Relaxed structures from a DFT study of the reaction Br* + H* → HBr(g) (recombinative desorption) at the two atoms of one dimer (Ge-Br and Ge-H) on otherwise clean Si(001)-2×1

They can include metastable forms and reference structures, such as a clean host or a free molecule. Learned potentials proposed many of the starting structures, and made any amorphous part.

A slab (BrGe2H33Si110), relaxed in r2SCAN+rVV10 with the first 64 atoms held:
146
Lattice="15.3748 0 0 0 15.3748 0 0 0 25" pbc="T T F"
H 1.922 0.789 6
H 5.766 0.789 6
H 9.609 0.789 6
H 13.453 0.789 6
H 1.922 3.055 6
H 5.766 3.055 6
H 9.609 3.055 6
H 13.453 3.055 6
H 1.922 4.633 6
H 5.766 4.633 6
H 9.609 4.633 6
H 13.453 4.633 6
H 1.922 6.899 6
H 5.766 6.899 6
H 9.609 6.899 6
H 13.453 6.899 6
H 1.922 8.476 6
H 5.766 8.476 6
H 9.609 8.476 6
H 13.453 8.476 6
H 1.922 10.742 6
H 5.766 10.742 6
H 9.609 10.742 6
H 13.453 10.742 6
H 1.922 12.32 6
H 5.766 12.32 6
H 9.609 12.32 6
H 13.453 12.32 6
H 1.922 14.586 6
H 5.766 14.586 6
H 9.609 14.586 6
H 13.453 14.586 6
Si 1.922 1.922 6.968
Si 5.766 1.922 6.968
Si 9.609 1.922 6.968
Si 13.453 1.922 6.968
Si 1.922 5.766 6.968
Si 5.766 5.766 6.968
Si 9.609 5.766 6.968
Si 13.453 5.766 6.968
Si 1.922 9.609 6.968
Si 5.766 9.609 6.968
Si 9.609 9.609 6.968
Si 13.453 9.609 6.968
Si 1.922 13.453 6.968
Si 5.766 13.453 6.968
Si 9.609 13.453 6.968
Si 13.453 13.453 6.968
Si 0 1.922 8.327
Si 3.844 1.922 8.327
Si 7.687 1.922 8.327
Si 11.531 1.922 8.327
Si 0 5.766 8.327
Si 3.844 5.766 8.327
Si 7.687 5.766 8.327
Si 11.531 5.766 8.327
Si 0 9.609 8.327
Si 3.844 9.609 8.327
Si 7.687 9.609 8.327
Si 11.531 9.609 8.327
Si 0 13.453 8.327
Si 3.844 13.453 8.327
Si 7.687 13.453 8.327
Si 11.531 13.453 8.327
Si 3.86 0 9.687
Si 7.621 0 9.682
Si 11.544 0 9.687
Si 15.31 0 9.681
Si 3.902 3.84 9.677
Si 7.673 3.843 9.687
Si 11.589 3.844 9.687
Si 15.357 3.843 9.684
Si 3.861 7.687 9.685
Si 7.633 7.687 9.681
Si 11.56 7.687 9.679
Si 15.312 7.687 9.683
Si 3.902 11.534 9.677
Si 7.673 11.532 9.687
Si 11.589 11.531 9.687
Si 15.357 11.532 9.684
Si 1.889 0 10.941
Si 9.572 0 10.944
Si 1.951 3.844 10.939
Si 1.892 7.687 10.942
Si 9.594 7.687 10.931
Si 1.951 11.532 10.939
Si 9.636 3.849 10.958
Si 9.635 11.526 10.958
Si 5.737 0 11.146
Si 13.425 0 11.14
Si 5.787 3.831 11.13
Si 13.481 3.843 11.14
Si 5.744 7.687 11.134
Si 13.43 7.687 11.146
Si 5.787 11.543 11.13
Si 13.481 11.532 11.14
Si 1.921 1.922 12.266
Si 9.607 1.919 12.279
Si 1.924 5.764 12.268
Si 9.648 5.78 12.266
Si 1.924 9.611 12.267
Si 9.647 9.595 12.266
Si 1.922 13.452 12.267
Si 9.608 13.456 12.28
Si 13.456 1.92 12.548
Si 5.743 5.754 12.526
Si 5.742 9.621 12.526
Si 13.457 13.455 12.548
Si 5.766 1.921 12.557
Si 13.452 5.759 12.55
Si 13.452 9.616 12.551
Si 5.766 13.454 12.557
Si 7.784 5.758 13.737
Si 7.783 9.616 13.736
Si 0.107 1.815 13.804
Si 7.791 1.794 13.822
Si 3.735 2.03 13.804
Si 11.432 2.015 13.807
Si 3.735 5.654 13.806
Si 11.425 5.68 13.799
Si 0.107 5.87 13.798
Si 0.107 9.504 13.799
Si 3.734 9.722 13.806
Si 11.425 9.694 13.798
Si 3.735 13.346 13.805
Si 11.432 13.361 13.808
Si 0.107 13.558 13.804
Si 7.79 13.58 13.823
Si 2.848 0 14.537
Si 10.539 0 14.549
Si 0.994 3.844 14.537
Si 8.731 3.789 14.54
Si 2.861 7.688 14.539
Si 0.994 11.53 14.538
Si 8.729 11.585 14.54
Ge 8.466 7.687 14.992
Ge 10.96 7.687 15.024
Si 10.943 3.845 15.24
Si 10.941 11.529 15.238
Si 0.625 -0.001 15.263
Si 8.314 0 15.291
Si 3.218 3.841 15.268
Si 0.634 7.686 15.253
Si 3.219 11.534 15.269
H 11.411 7.688 16.488
Br 7.457 7.687 17.104

A slab (BrGe2H33Si110), relaxed in r2SCAN+rVV10 with the first 64 atoms held:
146
Lattice="15.3748 0 0 0 15.3748 0 0 0 25" pbc="T T F"
H 1.922 0.789 6
H 5.766 0.789 6
H 9.609 0.789 6
H 13.453 0.789 6
H 1.922 3.055 6
H 5.766 3.055 6
H 9.609 3.055 6
H 13.453 3.055 6
H 1.922 4.633 6
H 5.766 4.633 6
H 9.609 4.633 6
H 13.453 4.633 6
H 1.922 6.899 6
H 5.766 6.899 6
H 9.609 6.899 6
H 13.453 6.899 6
H 1.922 8.476 6
H 5.766 8.476 6
H 9.609 8.476 6
H 13.453 8.476 6
H 1.922 10.742 6
H 5.766 10.742 6
H 9.609 10.742 6
H 13.453 10.742 6
H 1.922 12.32 6
H 5.766 12.32 6
H 9.609 12.32 6
H 13.453 12.32 6
H 1.922 14.586 6
H 5.766 14.586 6
H 9.609 14.586 6
H 13.453 14.586 6
Si 1.922 1.922 6.968
Si 5.766 1.922 6.968
Si 9.609 1.922 6.968
Si 13.453 1.922 6.968
Si 1.922 5.766 6.968
Si 5.766 5.766 6.968
Si 9.609 5.766 6.968
Si 13.453 5.766 6.968
Si 1.922 9.609 6.968
Si 5.766 9.609 6.968
Si 9.609 9.609 6.968
Si 13.453 9.609 6.968
Si 1.922 13.453 6.968
Si 5.766 13.453 6.968
Si 9.609 13.453 6.968
Si 13.453 13.453 6.968
Si 0 1.922 8.327
Si 3.844 1.922 8.327
Si 7.687 1.922 8.327
Si 11.531 1.922 8.327
Si 0 5.766 8.327
Si 3.844 5.766 8.327
Si 7.687 5.766 8.327
Si 11.531 5.766 8.327
Si 0 9.609 8.327
Si 3.844 9.609 8.327
Si 7.687 9.609 8.327
Si 11.531 9.609 8.327
Si 0 13.453 8.327
Si 3.844 13.453 8.327
Si 7.687 13.453 8.327
Si 11.531 13.453 8.327
Si 3.908 0 9.681
Si 7.674 0 9.687
Si 11.598 0 9.682
Si 15.359 0 9.687
Si 3.86 3.842 9.682
Si 7.63 3.845 9.688
Si 11.546 3.842 9.686
Si 15.315 3.841 9.678
Si 3.907 7.687 9.683
Si 7.661 7.687 9.681
Si 11.587 7.687 9.682
Si 15.358 7.687 9.687
Si 3.86 11.533 9.682
Si 7.63 11.53 9.688
Si 11.546 11.533 9.686
Si 15.315 11.534 9.678
Si 1.954 0 10.941
Si 9.646 0 10.941
Si 1.892 3.843 10.94
Si 1.953 7.687 10.943
Si 9.627 7.687 10.935
Si 1.892 11.531 10.939
Si 9.586 3.847 10.957
Si 9.586 11.526 10.957
Si 5.794 0 11.141
Si 13.481 0 11.145
Si 5.735 3.841 11.137
Si 13.429 3.833 11.132
Si 5.789 7.688 11.146
Si 13.475 7.688 11.138
Si 5.735 11.534 11.137
Si 13.429 11.542 11.131
Si 1.923 1.922 12.268
Si 9.61 1.918 12.278
Si 1.923 5.764 12.269
Si 9.582 5.777 12.268
Si 1.923 9.611 12.269
Si 9.582 9.597 12.268
Si 1.922 13.452 12.267
Si 9.61 13.456 12.276
Si 5.761 1.92 12.548
Si 5.76 5.756 12.547
Si 13.468 5.754 12.532
Si 5.76 9.619 12.546
Si 13.468 9.621 12.532
Si 5.762 13.455 12.549
Si 13.452 1.921 12.556
Si 13.452 13.454 12.556
Si 3.736 1.818 13.805
Si 11.426 1.797 13.82
Si 0.108 2.029 13.804
Si 7.787 2.016 13.806
Si 0.109 5.652 13.802
Si 7.791 5.651 13.781
Si 11.432 5.778 13.759
Si 3.737 5.873 13.806
Si 3.738 9.505 13.805
Si 11.433 9.597 13.759
Si 0.108 9.722 13.802
Si 7.791 9.723 13.782
Si 0.108 13.345 13.804
Si 7.788 13.357 13.806
Si 3.735 13.561 13.804
Si 11.426 13.578 13.819
Si 0.994 0 14.536
Si 8.679 0 14.545
Si 2.852 3.846 14.543
Si 10.488 3.795 14.538
Si 0.989 7.687 14.528
Si 2.852 11.532 14.541
Si 10.489 11.58 14.539
Ge 8.295 7.687 14.945
Ge 10.787 7.688 15.058
Si 8.275 3.841 15.246
Si 8.276 11.533 15.247
Si 3.215 0.001 15.263
Si 10.904 0 15.288
Si 0.626 3.841 15.268
Si 3.209 7.689 15.259
Si 0.626 11.533 15.268
H 11.348 7.688 16.483
Br 7.417 7.685 17.114

A slab (Ge2H32Si110), relaxed in r2SCAN+rVV10 with the first 64 atoms held:
144
Lattice="15.3748 0 0 0 15.3748 0 0 0 25" pbc="T T F"
H 1.922 0.789 6
H 5.766 0.789 6
H 9.609 0.789 6
H 13.453 0.789 6
H 1.922 3.055 6
H 5.766 3.055 6
H 9.609 3.055 6
H 13.453 3.055 6
H 1.922 4.633 6
H 5.766 4.633 6
H 9.609 4.633 6
H 13.453 4.633 6
H 1.922 6.899 6
H 5.766 6.899 6
H 9.609 6.899 6
H 13.453 6.899 6
H 1.922 8.476 6
H 5.766 8.476 6
H 9.609 8.476 6
H 13.453 8.476 6
H 1.922 10.742 6
H 5.766 10.742 6
H 9.609 10.742 6
H 13.453 10.742 6
H 1.922 12.32 6
H 5.766 12.32 6
H 9.609 12.32 6
H 13.453 12.32 6
H 1.922 14.586 6
H 5.766 14.586 6
H 9.609 14.586 6
H 13.453 14.586 6
Si 1.922 1.922 6.968
Si 5.766 1.922 6.968
Si 9.609 1.922 6.968
Si 13.453 1.922 6.968
Si 1.922 5.766 6.968
Si 5.766 5.766 6.968
Si 9.609 5.766 6.968
Si 13.453 5.766 6.968
Si 1.922 9.609 6.968
Si 5.766 9.609 6.968
Si 9.609 9.609 6.968
Si 13.453 9.609 6.968
Si 1.922 13.453 6.968
Si 5.766 13.453 6.968
Si 9.609 13.453 6.968
Si 13.453 13.453 6.968
Si 0 1.922 8.327
Si 3.844 1.922 8.327
Si 7.687 1.922 8.327
Si 11.531 1.922 8.327
Si 0 5.766 8.327
Si 3.844 5.766 8.327
Si 7.687 5.766 8.327
Si 11.531 5.766 8.327
Si 0 9.609 8.327
Si 3.844 9.609 8.327
Si 7.687 9.609 8.327
Si 11.531 9.609 8.327
Si 0 13.453 8.327
Si 3.844 13.453 8.327
Si 7.687 13.453 8.327
Si 11.531 13.453 8.327
Si 3.858 0 9.685
Si 7.62 0 9.68
Si 11.547 0 9.684
Si 15.309 0 9.681
Si 3.908 3.842 9.679
Si 7.674 3.845 9.689
Si 11.592 3.846 9.686
Si 15.361 3.843 9.683
Si 3.861 7.687 9.685
Si 7.624 7.687 9.683
Si 11.548 7.687 9.685
Si 15.311 7.687 9.681
Si 3.908 11.533 9.679
Si 7.674 11.53 9.688
Si 11.592 11.529 9.686
Si 15.361 11.532 9.683
Si 1.888 0.001 10.94
Si 1.955 3.845 10.939
Si 1.891 7.688 10.939
Si 9.579 7.686 10.941
Si 1.955 11.534 10.938
Si 9.575 15.373 10.936
Si 9.64 3.853 10.957
Si 9.64 11.52 10.956
Si 5.734 0 11.14
Si 13.425 -0.001 11.14
Si 5.791 3.841 11.137
Si 13.485 3.84 11.136
Si 5.737 7.687 11.142
Si 13.425 7.687 11.141
Si 5.792 11.535 11.137
Si 13.485 11.534 11.137
Si 1.921 1.923 12.266
Si 9.605 1.918 12.266
Si 1.924 5.767 12.266
Si 9.602 5.78 12.29
Si 1.925 9.611 12.263
Si 9.602 9.593 12.286
Si 1.922 13.455 12.268
Si 9.606 13.454 12.27
Si 5.764 1.921 12.549
Si 13.455 1.92 12.548
Si 5.765 5.759 12.543
Si 13.462 5.76 12.543
Si 5.765 9.616 12.542
Si 13.462 9.614 12.543
Si 5.765 13.455 12.548
Si 13.455 13.453 12.548
Si 0.106 1.813 13.803
Si 7.791 1.812 13.802
Si 3.736 2.028 13.801
Si 11.425 2.02 13.796
Si 11.441 5.636 13.792
Si 3.74 5.655 13.8
Si 0.111 5.87 13.8
Si 7.774 5.874 13.818
Si 0.112 9.502 13.799
Si 7.776 9.504 13.814
Si 3.74 9.718 13.797
Si 11.439 9.737 13.79
Si 3.738 13.345 13.803
Si 11.426 13.352 13.8
Si 0.106 13.559 13.804
Si 7.789 13.567 13.806
Si 2.848 -0.001 14.533
Si 10.536 -0.001 14.535
Si 0.994 3.841 14.536
Si 8.672 3.846 14.517
Si 2.862 7.686 14.536
Si 0.998 11.531 14.534
Si 8.67 11.533 14.517
Ge 10.592 7.686 14.652
Si 10.895 3.833 15.244
Si 10.893 11.538 15.245
Si 0.626 -0.001 15.263
Si 8.314 0.003 15.267
Si 3.217 3.842 15.261
Si 0.636 7.687 15.256
Si 3.221 11.53 15.262
Ge 8.196 7.691 15.438
